Relaxed structures from a DFT study of the I2 stacking fault on (0001) in a random wurtzite Zn0.917Mg0.083O alloy

They can include metastable forms and reference structures, such as a clean host or a free molecule. Learned potentials proposed many of the starting structures, and made any amorphous part.

The alloy (Mg6O72Zn66), relaxed in r2SCAN:
144
Lattice="9.7113 -5.6068 0 0 11.2137 0 -1.6186 -0.9345 15.6471" pbc="T T T"
Zn 4.845 -2.811 0.316
Zn 8.092 -2.805 0.325
Zn 0.003 0.002 0.317
Zn 3.225 0.001 0.319
Zn 6.473 -0.005 0.337
Zn 1.617 2.81 0.326
Zn 4.853 2.813 0.324
Zn 8.091 2.795 0.321
Zn -0.005 5.61 0.323
Zn 3.24 5.624 0.314
Zn 6.477 5.607 0.32
Mg 1.619 8.409 0.331
O 4.851 -2.801 2.3
O 8.096 -2.804 2.306
O -0.003 -0.004 2.3
O 3.24 0.005 2.303
O 6.463 0.007 2.321
O 1.617 2.805 2.308
O 4.853 2.799 2.305
O 8.092 2.803 2.305
O 0.002 5.606 2.307
O 3.235 5.615 2.296
O 6.473 5.608 2.301
O 1.615 8.41 2.295
Zn 8.093 -4.675 2.932
Zn 3.227 -1.865 2.935
Zn 6.476 -1.874 2.931
Zn 1.614 0.929 2.927
Mg 4.844 0.941 2.935
Zn 8.097 0.933 2.939
Zn 0.001 3.739 2.946
Zn 3.24 3.749 2.925
Zn 6.47 3.74 2.93
Zn 1.619 6.547 2.941
Zn 4.855 6.544 2.931
Zn 0 9.341 2.942
O 8.092 -4.679 4.907
O 3.24 -1.866 4.91
O 6.472 -1.863 4.909
O 1.62 0.933 4.906
O 4.866 0.928 4.898
O 8.087 0.933 4.917
O -0.004 3.741 4.925
O 3.239 3.739 4.905
O 6.475 3.731 4.909
O 1.623 6.545 4.913
O 4.855 6.536 4.907
O 0.003 9.345 4.915
Zn 4.86 -2.81 5.531
Zn 8.079 -2.813 5.537
Zn 0.002 0.002 5.541
Zn 3.244 0.01 5.537
Mg 6.473 -0.001 5.536
Zn 1.624 2.801 5.537
Zn 4.851 2.793 5.536
Zn 8.098 2.802 5.546
Zn 0.002 5.623 5.544
Zn 3.237 5.604 5.545
Zn 6.472 5.599 5.536
Zn 1.624 8.414 5.545
O 4.855 -2.805 7.509
O 8.097 -2.801 7.515
O 0.002 0.006 7.516
O 3.244 0 7.513
O 6.478 -0.005 7.502
O 1.615 2.806 7.513
O 4.858 2.798 7.512
O 8.094 2.805 7.527
O 0.002 5.601 7.522
O 3.232 5.605 7.52
O 6.47 5.606 7.512
O 1.621 8.411 7.519
Zn 8.086 -4.67 8.139
Zn 3.241 -1.868 8.144
Zn 6.473 -1.873 8.143
Zn 1.629 0.938 8.139
Zn 4.867 0.928 8.15
Zn 8.093 0.927 8.149
Mg 0.001 3.735 8.13
Zn 3.239 3.729 8.139
Zn 6.467 3.741 8.148
Zn 4.852 6.542 8.142
Zn 0.007 9.353 8.149
Zn 1.613 6.545 8.155
O 8.094 -4.675 10.118
O 3.242 -1.865 10.119
O 6.476 -1.874 10.119
O 1.623 0.938 10.117
O 4.861 0.935 10.123
O 8.092 0.938 10.124
O -0.001 3.732 10.099
O 3.236 3.735 10.117
O 6.481 3.733 10.123
O 1.614 6.542 10.136
O 4.857 6.543 10.117
O -0.005 9.343 10.123
Zn 0.008 0.001 10.742
Zn 6.479 -0.007 10.749
Zn 4.856 2.808 10.747
Mg 8.095 2.801 10.741
Zn 3.243 5.603 10.747
Zn 6.472 5.604 10.745
Zn 4.857 -2.804 10.753
Zn 8.098 -2.806 10.751
Zn 3.24 0.004 10.751
Zn 1.613 2.807 10.752
Zn -0.013 5.59 10.753
Zn 1.621 8.426 10.751
O 4.852 -2.806 12.728
O 8.09 -2.803 12.726
O 0.002 0.004 12.721
O 3.236 0.003 12.726
O 6.472 -0.003 12.726
O 1.618 2.809 12.726
O 4.862 2.799 12.725
O 8.099 2.799 12.709
O 0.005 5.611 12.728
O 3.239 5.606 12.722
O 6.479 5.602 12.723
O 1.618 8.406 12.728
Zn 3.247 3.738 13.349
Mg 1.628 6.538 13.336
Zn 8.094 -4.672 13.355
Zn 3.231 -1.864 13.358
Zn 6.469 -1.871 13.36
Zn 1.618 0.94 13.358
Zn 4.855 0.932 13.361
Zn 8.089 0.932 13.36
Zn -0.006 3.742 13.356
Zn 6.486 3.73 13.357
Zn 4.861 6.533 13.352
Zn 0 9.351 13.356
O 8.093 -4.67 15.337
O 3.234 -1.868 15.341
O 6.471 -1.869 15.341
O 1.616 0.938 15.338
O 4.851 0.931 15.342
O 8.1 0.939 15.342
O -0.001 3.743 15.339
O 3.237 3.743 15.332
O 6.475 3.734 15.337
O 4.854 6.542 15.336
O 1.604 6.552 15.31
O -0.004 9.334 15.337

The alloy (Mg6O72Zn66), relaxed in r2SCAN:
144
Lattice="9.7113 -5.6068 0 0 11.2137 0 0 1.8689 15.6466" pbc="T T T"
Zn 8.094 -2.805 0.32
Mg 3.235 0 0.324
Zn 6.473 -0.004 0.318
Zn 1.621 2.806 0.316
Zn 4.843 2.806 0.319
Zn 8.096 2.798 0.339
Zn 0.002 5.607 0.326
Zn 3.237 5.619 0.327
Zn 6.473 5.615 0.325
Zn 1.622 8.409 0.323
Zn 4.854 8.413 0.315
Zn 0 11.206 0.32
O 8.091 -2.803 2.301
O 3.234 0.001 2.291
O 6.471 0.003 2.303
O 1.616 2.799 2.3
O 4.859 2.808 2.303
O 8.083 2.81 2.323
O 0.004 5.606 2.308
O 3.237 5.609 2.307
O 6.472 5.601 2.305
O 1.623 8.409 2.306
O 4.853 8.415 2.297
O -0.001 11.212 2.304
Zn 6.473 -1.867 2.93
Zn 1.619 0.931 2.94
Zn 4.845 0.937 2.933
Zn 8.096 0.93 2.933
Zn 0 3.735 2.932
Zn 3.233 3.733 2.926
Mg 6.463 3.743 2.936
Zn 1.62 6.542 2.947
Zn 4.86 6.55 2.928
Zn 8.089 6.543 2.93
Zn 0.006 9.342 2.938
Zn 3.238 9.352 2.939
O 6.473 -1.874 4.906
O 1.622 0.935 4.914
O 4.858 0.938 4.909
O 8.091 0.941 4.912
O -0.001 3.732 4.907
O 3.238 3.737 4.905
O 6.485 3.731 4.899
O 9.706 3.737 4.916
O 1.615 6.544 4.926
O 4.857 6.542 4.906
O 8.094 6.534 4.909
O 3.242 9.349 4.912
Zn 8.091 -2.811 5.536
Zn 3.243 0.004 5.544
Zn 6.478 -0.006 5.531
Zn 9.698 -0.01 5.538
Zn 1.621 2.805 5.541
Zn 4.863 2.813 5.537
Mg 8.093 2.803 5.537
Zn 3.243 5.604 5.538
Zn 6.471 5.596 5.536
Zn 1.621 8.427 5.544
Zn 4.856 8.408 5.544
Zn 0.006 11.213 5.545
O 8.089 -2.804 7.511
O 3.239 0.002 7.519
O 6.473 -0.002 7.51
O 1.621 2.809 7.516
O 4.863 2.804 7.513
O 8.096 2.799 7.502
O 0.004 5.609 7.515
O 3.233 5.609 7.514
O 6.476 5.602 7.512
O 1.621 8.404 7.521
O 4.85 8.409 7.52
O 0.001 11.215 7.526
Zn 6.47 -1.869 8.142
Zn 9.704 -1.867 8.14
Zn 1.625 0.943 8.148
Zn 4.859 0.936 8.144
Zn 8.092 0.93 8.142
Zn 3.248 3.741 8.14
Mg 1.619 6.538 8.13
Zn 4.857 6.533 8.139
Zn 8.086 6.545 8.147
Zn 0 9.338 8.148
Zn 6.485 3.732 8.15
Zn 3.231 9.349 8.155
O 6.474 -1.868 10.118
O 1.612 0.933 10.123
O 4.86 0.939 10.119
O 8.095 0.93 10.119
O 0 3.734 10.118
O 3.241 3.741 10.118
O 6.479 3.739 10.123
O 9.709 3.742 10.124
O 1.617 6.536 10.099
O 4.853 6.541 10.117
O 8.098 6.537 10.122
O 3.232 9.347 10.136
Zn 8.089 -2.807 10.745
Zn 1.626 2.803 10.744
Zn 8.097 2.797 10.748
Zn 6.473 5.613 10.747
Zn 4.859 8.407 10.75
Mg 0 11.212 10.74
Zn 3.239 0.016 10.751
Zn 6.475 0 10.75
Zn 4.859 2.808 10.752
Zn 0.005 5.604 10.75
Zn 3.231 5.611 10.752
Zn 1.605 8.394 10.752
O 8.096 -2.81 12.723
O 3.236 -0.002 12.728
O 6.474 -0.003 12.726
O 9.71 -0.002 12.725
O 1.621 2.804 12.723
O 4.855 2.807 12.727
O 8.091 2.802 12.726
O 3.236 5.614 12.726
O 6.477 5.606 12.725
O 1.62 8.414 12.728
O 4.851 8.413 12.725
O 0.001 11.21 12.708
Zn 6.477 -1.878 13.349
Mg 3.236 9.346 13.34
Zn 1.612 0.932 13.358
Zn 4.855 0.936 13.355
Zn 8.091 0.933 13.357
Zn 0.001 3.735 13.354
Zn 3.236 3.747 13.357
Zn 6.475 3.739 13.361
Zn 9.708 3.738 13.358
Zn 1.612 6.546 13.356
Zn 4.863 6.545 13.354
Zn 8.1 6.533 13.362
O 6.475 -1.866 15.332
O 1.625 0.936 15.339
O 4.847 0.941 15.338
O 8.095 0.935 15.338
O 0.001 3.734 15.336
O 3.234 3.728 15.337
O 6.473 3.74 15.342
O 1.62 6.545 15.338
O 4.854 6.546 15.337
O 8.089 6.537 15.342
O -0.001 9.345 15.34
O 3.237 9.348 15.314

The alloy (Mg6O72Zn66), relaxed in r2SCAN:
144
Lattice="9.7113 -5.6068 0 0 11.2137 0 1.6186 -0.9345 15.6471" pbc="T T T"
Zn 9.717 -5.607 0.321
Zn 8.092 -2.808 0.318
Zn 3.24 0.002 0.315
Zn 6.462 0.001 0.319
Zn 9.714 -0.003 0.339
Zn 1.621 2.805 0.325
Zn 4.855 2.81 0.325
Zn 8.095 2.81 0.325
Zn 3.235 5.62 0.321
Zn 6.479 5.613 0.315
Zn 1.628 8.399 0.319
Mg 4.852 8.409 0.33
O 9.711 -5.605 2.302
O 8.09 -2.8 2.303
O 3.235 -0.004 2.3
O 6.477 0.004 2.303
O 9.701 0.007 2.323
O 1.623 2.803 2.307
O 4.856 2.805 2.307
O 8.091 2.798 2.305
O 3.241 5.608 2.304
O 6.473 5.613 2.299
O 1.62 8.409 2.301
O 4.852 8.41 2.295
Zn 8.092 -4.67 2.931
Zn 6.464 -1.866 2.934
Zn 9.715 -1.873 2.933
Zn 1.62 0.932 2.932
Zn 4.852 0.929 2.926
Mg 8.082 0.94 2.936
Zn 3.24 3.741 2.944
Zn 6.478 3.747 2.927
Zn 9.709 3.739 2.928
Zn 1.624 6.54 2.938
Zn 4.858 6.547 2.941
Zn 3.238 9.342 2.942
O 3.241 -1.869 4.915
O 6.477 -1.866 4.91
O 9.71 -1.862 4.911
O 1.618 0.928 4.907
O 4.857 0.933 4.905
O 8.103 0.928 4.899
O 3.234 3.741 4.923
O 6.477 3.738 4.906
O 9.713 3.731 4.908
O 1.613 6.54 4.917
O 4.861 6.545 4.913
O 8.092 6.536 4.907
Zn 4.862 -2.8 5.545
Zn 8.097 -2.81 5.531
Zn 3.24 0.002 5.541
Zn 6.481 0.009 5.538
Mg 9.711 -0.001 5.537
Zn 1.606 2.794 5.537
Zn 4.861 2.801 5.537
Zn 8.09 2.793 5.536
Zn 3.239 5.623 5.544
Zn 6.475 5.604 5.545
Zn 9.71 5.599 5.536
Zn 1.625 8.409 5.545
O 4.858 -2.802 7.52
O 8.092 -2.805 7.51
O 3.239 0.006 7.516
O 6.481 0 7.514
O 9.714 -0.005 7.502
O 1.622 2.805 7.514
O 4.852 2.805 7.513
O 8.094 2.799 7.512
O 3.239 5.6 7.521
O 6.468 5.605 7.52
O 9.707 5.606 7.511
O 1.619 8.412 7.526
Zn 3.244 -1.861 8.148
Zn 6.478 -1.868 8.144
Zn 9.71 -1.874 8.143
Zn 1.611 0.937 8.139
Zn 4.866 0.938 8.14
Zn 8.104 0.929 8.149
Mg 3.237 3.734 8.13
Zn 6.475 3.73 8.14
Zn 9.704 3.741 8.147
Zn 1.618 6.534 8.148
Zn 8.088 6.541 8.143
Zn 4.849 6.545 8.155
O 8.091 -4.671 10.118
O 6.479 -1.865 10.12
O 9.712 -1.874 10.119
O 1.618 0.931 10.118
O 4.859 0.938 10.118
O 8.097 0.936 10.122
O 3.234 3.731 10.098
O 6.471 3.737 10.118
O 9.717 3.734 10.123
O 1.615 6.545 10.123
O 4.849 6.541 10.136
O 3.231 9.343 10.123
Zn 3.244 0 10.743
Zn 6.477 0.005 10.75
Zn 9.715 -0.008 10.748
Zn 8.091 2.81 10.746
Zn 3.222 5.588 10.75
Zn 9.707 5.604 10.744
Mg 1.619 8.408 10.739
Zn 4.858 -2.789 10.75
Zn 8.093 -2.804 10.755
Zn 1.622 2.8 10.752
Zn 4.848 2.808 10.754
Zn 6.478 5.604 10.752
O 8.089 -2.805 12.729
O 3.238 0.001 12.722
O 6.473 0.006 12.725
O 9.707 -0.002 12.726
O 1.613 2.802 12.726
O 4.852 2.81 12.728
O 8.096 2.804 12.724
O 3.233 5.605 12.725
O 6.468 5.611 12.727
O 9.714 5.603 12.722
O 1.622 8.406 12.708
O 4.855 8.404 12.727
Mg 4.846 6.536 13.338
Zn 6.467 -1.86 13.355
Zn 9.707 -1.87 13.362
Zn 1.619 0.932 13.355
Zn 4.853 0.94 13.356
Zn 8.092 0.937 13.358
Zn 3.227 3.739 13.359
Zn 6.48 3.741 13.353
Zn 9.722 3.731 13.355
Zn 1.614 6.54 13.359
Zn 8.098 6.531 13.355
Zn 3.236 9.344 13.353
O 8.084 -4.665 15.338
O 6.472 -1.879 15.337
O 9.711 -1.867 15.343
O 1.622 0.935 15.337
O 4.857 0.937 15.337
O 8.093 0.939 15.339
O 3.236 3.74 15.342
O 6.474 3.743 15.337
O 9.715 3.74 15.334
O 1.618 6.539 15.341
O 4.868 6.547 15.313
O 3.239 9.341 15.335

The alloy (Mg6O72Zn66), relaxed in r2SCAN:
144
Lattice="9.7113 -5.6068 0 0 11.2137 0 0 -1.8689 15.6469" pbc="T T T"
Zn 8.086 -4.67 0.312
Mg 3.237 -1.87 0.304
Zn 6.475 -1.868 0.312
Zn 1.609 0.936 0.313
Zn 4.855 0.937 0.31
Zn 8.103 0.94 0.318
Zn -0.001 3.741 0.322
Zn 3.234 3.736 0.315
Zn 6.472 3.738 0.314
Zn 1.632 6.545 0.31
Zn 4.841 6.542 0.307
Zn 0 9.353 0.311
O 8.09 -4.675 2.293
O 3.239 -1.866 2.276
O 6.473 -1.858 2.295
O 9.707 -1.865 2.303
O 1.614 0.94 2.297
O 4.857 0.933 2.293
O 8.085 0.929 2.298
O 3.231 3.74 2.297
O 6.474 3.733 2.295
O 1.623 6.548 2.293
O 4.855 6.542 2.29
O 0.004 9.345 2.294
Zn 9.71 -5.607 2.926
Zn 4.856 -2.801 2.924
Zn 8.084 -2.809 2.926
Zn 3.234 0.001 2.922
Mg 6.466 0.006 2.925
Zn 1.613 2.807 2.94
Zn 4.848 2.802 2.921
Zn 8.1 2.799 2.924
Zn 0.006 5.619 2.93
Zn 3.238 5.609 2.928
Zn 6.47 5.603 2.924
Zn 1.628 8.418 2.933
O 9.71 -5.612 4.907
O 4.859 -2.8 4.906
O 8.09 -2.792 4.91
O 3.24 -0.001 4.904
O 6.49 -0.009 4.894
O 9.703 -0.001 4.915
O 1.615 2.807 4.925
O 4.858 2.802 4.906
O 8.095 2.796 4.909
O 3.241 5.611 4.908
O 6.473 5.603 4.905
O 1.623 8.411 4.912
Zn 6.478 -3.743 5.531
Zn 9.696 -3.745 5.535
Zn 1.621 -0.932 5.54
Zn 4.866 -0.925 5.535
Zn 3.242 1.866 5.538
Zn 6.472 1.856 5.534
Zn 1.62 4.69 5.541
Zn 4.855 4.669 5.541
Zn 8.09 4.665 5.534
Zn 0.008 7.475 5.545
Zn 3.244 7.48 5.542
Mg 8.094 -0.934 5.553
O 6.473 -3.739 7.509
O 1.621 -0.93 7.515
O 4.863 -0.936 7.512
O 8.097 -0.939 7.513
O 0.003 1.871 7.514
O 3.233 1.87 7.513
O 6.476 1.863 7.51
O 1.621 4.667 7.52
O 4.849 4.671 7.518
O 8.088 4.671 7.51
O 0.003 7.477 7.527
O 3.24 7.477 7.517
Zn 9.704 -5.605 8.137
Zn 4.859 -2.803 8.145
Zn 8.091 -2.811 8.145
Zn 3.248 0.002 8.138
Mg 1.619 2.8 8.128
Zn 4.857 2.795 8.137
Zn 8.086 2.806 8.145
Zn 6.469 5.606 8.14
Zn 1.627 8.418 8.15
Zn 6.483 -0.005 8.152
Zn 0.003 5.601 8.151
Zn 3.231 5.612 8.156
O 4.858 -2.801 10.122
O 8.094 -2.809 10.12
O 0 -0.004 10.115
O 3.241 0.003 10.116
O 6.478 0.001 10.124
O 1.617 2.797 10.096
O 4.853 2.801 10.115
O 8.099 2.799 10.121
O -0.001 5.611 10.126
O 3.232 5.609 10.137
O 6.473 5.608 10.116
O 1.615 8.408 10.125
Zn 1.625 -0.934 10.742
Zn 8.097 -0.942 10.747
Zn 0.005 1.865 10.749
Zn 6.473 1.875 10.745
Zn 4.86 4.668 10.748
Zn 8.089 4.669 10.742
Mg 0.001 7.475 10.74
Zn 6.474 -3.74 10.752
Zn 4.858 -0.93 10.751
Zn 3.231 1.872 10.751
Zn 1.606 4.654 10.751
Zn 3.239 7.49 10.761
O 6.472 -3.741 12.727
O 9.708 -3.74 12.723
O 1.617 -0.931 12.721
O 4.855 -0.93 12.725
O 8.092 -0.937 12.724
O 3.235 1.873 12.725
O 6.479 1.867 12.723
O 1.62 4.67 12.726
O 4.853 4.67 12.724
O 8.095 4.668 12.721
O 0.002 7.474 12.708
O 3.236 7.469 12.742
Mg 3.237 5.596 13.338
Zn 6.476 5.598 13.349
Zn 9.709 -5.607 13.354
Zn 4.857 -2.796 13.357
Zn 8.09 -2.805 13.357
Zn 3.235 0.003 13.354
Zn 6.476 -0.001 13.356
Zn 1.61 2.803 13.355
Zn 4.863 2.801 13.35
Zn 8.101 2.798 13.355
Zn -0.001 5.607 13.353
Zn 1.611 8.416 13.357
O 9.706 -5.603 15.33
O 4.851 -2.805 15.333
O 8.094 -2.8 15.332
O 3.233 0 15.329
O 6.478 0 15.331
O 1.617 2.805 15.332
O 4.853 2.801 15.329
O 8.09 2.805 15.329
O 0.006 5.611 15.329
O 3.237 5.619 15.307
O 6.469 5.606 15.327
O 1.623 8.411 15.333

The alloy (Mg6O72Zn66), relaxed in r2SCAN:
144
Lattice="9.7113 -5.6068 0 0 11.2137 0 1.6186 0.9345 15.6469" pbc="T T T"
Zn 6.474 -1.865 0.307
Zn 9.711 -1.869 0.314
Zn 1.613 0.934 0.31
Zn 4.862 0.934 0.31
Zn 8.098 0.932 0.317
Zn 3.234 3.738 0.315
Zn 6.466 3.744 0.314
Zn 9.715 3.747 0.317
Zn 1.63 6.546 0.317
Zn 4.838 6.545 0.312
Zn 8.087 6.542 0.313
Mg 3.237 9.344 0.305
O 6.474 -1.87 2.291
O 9.71 -1.872 2.295
O 1.621 0.933 2.294
O 4.857 0.936 2.294
O 8.094 0.946 2.297
O 3.233 3.745 2.297
O 6.475 3.738 2.294
O 9.704 3.732 2.299
O 1.616 6.548 2.3
O 4.847 6.546 2.295
O 8.093 6.537 2.295
O 3.239 9.348 2.277
Zn 8.09 -2.808 2.925
Zn 3.241 -0.003 2.931
Zn 6.48 -0.002 2.921
Zn 9.706 -0.005 2.925
Zn 1.618 2.801 2.926
Zn 4.852 2.81 2.92
Mg 8.084 2.809 2.926
Zn 3.231 5.612 2.941
Zn 6.464 5.609 2.92
Zn 9.717 5.602 2.924
Zn 1.627 8.425 2.935
Zn 4.851 8.417 2.93
O 8.092 -2.808 4.906
O 3.24 -0.001 4.911
O 6.479 0.003 4.905
O 9.71 0.012 4.909
O 1.618 2.798 4.907
O 4.859 2.803 4.904
O 8.109 2.795 4.894
O 3.234 5.61 4.925
O 6.476 5.606 4.904
O 9.713 5.599 4.909
O 1.609 8.409 4.917
O 4.859 8.415 4.908
Zn 9.709 -3.746 5.534
Zn 4.863 -0.93 5.541
Zn 8.098 -0.939 5.53
Zn 3.24 1.87 5.538
Zn 6.484 1.877 5.534
Zn 1.604 4.664 5.536
Zn 4.86 4.669 5.538
Zn 8.089 4.66 5.534
Zn 3.238 7.493 5.543
Zn 6.473 7.474 5.541
Zn 1.626 10.279 5.546
Mg 9.712 1.869 5.553
O 9.707 -3.739 7.51
O 4.859 -0.933 7.517
O 8.092 -0.936 7.509
O 3.24 1.873 7.514
O 6.482 1.868 7.511
O 9.716 1.864 7.513
O 1.622 4.674 7.514
O 4.852 4.674 7.513
O 8.094 4.667 7.51
O 3.24 7.47 7.521
O 6.468 7.475 7.517
O 1.621 10.281 7.528
Zn 8.088 -2.804 8.14
Zn 3.246 0.008 8.15
Zn 6.478 0.001 8.145
Zn 9.71 -0.007 8.146
Zn 1.612 2.805 8.137
Zn 4.867 2.806 8.137
Mg 3.238 5.604 8.128
Zn 6.475 5.599 8.137
Zn 9.704 5.61 8.146
Zn 8.102 2.799 8.152
Zn 1.622 8.405 8.152
Zn 4.85 8.416 8.155
O 8.092 -2.803 10.116
O 3.233 -0.003 10.125
O 6.477 0.003 10.121
O 9.712 -0.006 10.121
O 1.619 2.799 10.115
O 4.86 2.806 10.115
O 8.097 2.805 10.124
O 3.235 5.601 10.097
O 6.471 5.605 10.115
O 9.717 5.602 10.121
O 1.618 8.415 10.126
O 4.851 8.413 10.137
Zn 9.707 -3.741 10.743
Zn 3.244 1.869 10.742
Zn 9.716 1.862 10.747
Zn 1.624 4.668 10.749
Zn 8.092 4.679 10.745
Zn 6.478 7.472 10.748
Mg 1.62 10.278 10.74
Zn 4.858 -0.92 10.76
Zn 8.093 -0.937 10.752
Zn 6.476 1.873 10.751
Zn 4.849 4.676 10.751
Zn 3.224 7.457 10.751
O 9.713 -3.743 12.721
O 4.855 -0.942 12.741
O 8.09 -0.939 12.727
O 3.238 1.872 12.721
O 6.474 1.874 12.725
O 9.711 1.867 12.724
O 1.616 4.67 12.723
O 4.853 4.676 12.725
O 8.097 4.671 12.723
O 3.238 7.475 12.726
O 6.471 7.475 12.724
O 1.62 10.277 12.708
Zn 6.481 5.606 13.349
Mg 4.854 8.399 13.34
Zn 8.094 -2.814 13.351
Zn 3.229 0.005 13.356
Zn 6.475 0.007 13.355
Zn 9.709 -0.002 13.353
Zn 1.617 2.802 13.352
Zn 4.854 2.807 13.356
Zn 8.095 2.804 13.355
Zn 3.229 5.607 13.354
Zn 9.72 5.601 13.357
Zn 1.617 8.41 13.356
O 8.087 -2.805 15.33
O 3.243 -0.001 15.332
O 6.469 -0.001 15.333
O 9.713 0 15.328
O 1.615 2.804 15.328
O 4.856 2.803 15.332
O 8.097 2.807 15.33
O 3.235 5.609 15.332
O 6.469 5.609 15.327
O 9.71 5.607 15.331
O 1.622 8.414 15.332
O 4.853 8.423 15.309

The alloy (Mg6O72Zn66), relaxed in r2SCAN:
144
Lattice="9.7113 -5.6068 0 0 11.2137 0 -1.6186 0.9345 15.6469" pbc="T T T"
Zn 8.089 -4.668 0.313
Zn 6.474 -1.864 0.307
Zn 1.613 0.934 0.311
Zn 4.862 0.927 0.314
Zn 8.096 0.939 0.32
Zn -0.002 3.742 0.317
Zn 3.231 3.739 0.313
Zn 6.478 3.743 0.319
Zn 1.628 6.545 0.312
Zn 4.842 6.541 0.309
Mg 3.236 9.341 0.303
Zn 0 9.353 0.312
O 8.095 -4.672 2.294
O 6.47 -1.872 2.292
O 1.621 0.937 2.294
O 4.855 0.944 2.297
O 8.089 0.939 2.302
O -0.005 3.745 2.298
O 3.239 3.737 2.293
O 6.465 3.732 2.299
O 1.614 6.546 2.296
O 4.854 6.539 2.292
O 0.003 9.349 2.295
O 3.238 9.343 2.274
Zn 8.09 -2.803 2.926
Zn 0.003 0.004 2.929
Zn 3.242 -0.008 2.923
Zn 6.467 -0.007 2.925
Zn 1.615 2.81 2.92
Mg 4.847 2.807 2.925
Zn 8.097 2.815 2.931
Zn -0.004 5.614 2.939
Zn 3.229 5.607 2.921
Zn 6.478 5.604 2.922
Zn 1.624 8.417 2.931
Zn 4.849 8.408 2.927
O 8.092 -2.808 4.907
O 0.003 0.001 4.911
O 3.241 0.002 4.906
O 6.472 0.011 4.909
O 1.622 2.803 4.904
O 4.872 2.794 4.894
O 8.083 2.802 4.915
O -0.003 5.611 4.924
O 3.24 5.606 4.906
O 6.476 5.6 4.907
O 1.623 8.415 4.909
O 4.854 8.406 4.907
Zn 1.625 -0.93 5.542
Zn 4.861 -0.94 5.532
Zn 8.079 -0.942 5.535
Zn 0.003 1.871 5.538
Zn 3.247 1.877 5.534
Zn 1.623 4.67 5.538
Zn 4.853 4.659 5.534
Zn 8.1 4.672 5.544
Zn 0.001 7.494 5.541
Zn 3.236 7.473 5.543
Zn 6.473 7.468 5.534
Mg 6.475 1.868 5.553
O 1.621 -0.933 7.517
O 4.854 -0.936 7.51
O 8.096 -0.932 7.513
O 0.002 1.874 7.514
O 3.244 1.868 7.511
O 6.478 1.864 7.513
O 1.614 4.674 7.513
O 4.857 4.667 7.51
O 8.095 4.674 7.526
O 0.003 7.471 7.52
O 3.23 7.474 7.519
O 6.469 7.475 7.51
Zn 8.086 -2.802 8.137
Zn 0.008 0.008 8.15
Zn 3.24 0 8.146
Zn 6.473 -0.007 8.145
Zn 1.629 2.806 8.138
Mg 0 5.604 8.128
Zn 3.238 5.598 8.137
Zn 6.467 5.61 8.145
Zn 4.851 8.41 8.141
Zn 4.864 2.798 8.152
Zn 8.096 2.798 8.151
Zn 1.612 8.416 8.156
O 4.855 -2.803 10.117
O 8.093 -2.807 10.115
O 3.24 0.003 10.122
O 6.475 -0.006 10.121
O 1.623 2.806 10.116
O 4.859 2.804 10.123
O 8.092 2.808 10.125
O -0.002 5.601 10.097
O 3.234 5.605 10.115
O 6.48 5.603 10.121
O 1.614 8.413 10.137
O -0.004 11.211 10.125
Zn 8.098 -0.939 10.749
Zn 0.007 1.87 10.742
Zn 6.478 1.862 10.747
Zn 4.855 4.679 10.745
Mg 8.094 4.671 10.74
Zn 3.241 7.471 10.749
Zn 6.471 7.473 10.743
Zn 1.62 -0.92 10.76
Zn 4.856 -0.936 10.752
Zn 3.239 1.873 10.751
Zn 1.612 4.676 10.751
Zn -0.013 7.457 10.75
O 4.854 -0.938 12.727
O 8.089 -0.936 12.723
O 0 1.872 12.721
O 3.237 1.873 12.725
O 6.473 1.867 12.724
O 1.617 4.676 12.726
O 4.861 4.671 12.722
O 8.095 4.67 12.708
O 0 7.475 12.726
O 3.234 7.474 12.724
O 6.477 7.472 12.721
O 1.617 10.271 12.741
Mg 1.618 8.398 13.339
Zn 4.857 8.4 13.35
Zn 8.092 -2.804 13.353
Zn -0.008 0.005 13.356
Zn 3.238 0.007 13.354
Zn 6.472 -0.001 13.355
Zn 1.618 2.806 13.356
Zn 4.857 2.804 13.357
Zn 8.091 2.803 13.355
Zn -0.009 5.607 13.352
Zn 3.245 5.604 13.351
Zn 6.483 5.602 13.355
O 8.09 -2.799 15.33
O 0.005 -0.001 15.332
O 3.231 -0.004 15.331
O 6.475 0.005 15.331
O 1.62 2.802 15.331
O 4.858 2.806 15.332
O 8.095 2.807 15.331
O -0.003 5.609 15.329
O 3.236 5.604 15.329
O 6.474 5.611 15.329
O 1.617 8.419 15.308
O 4.851 8.41 15.328
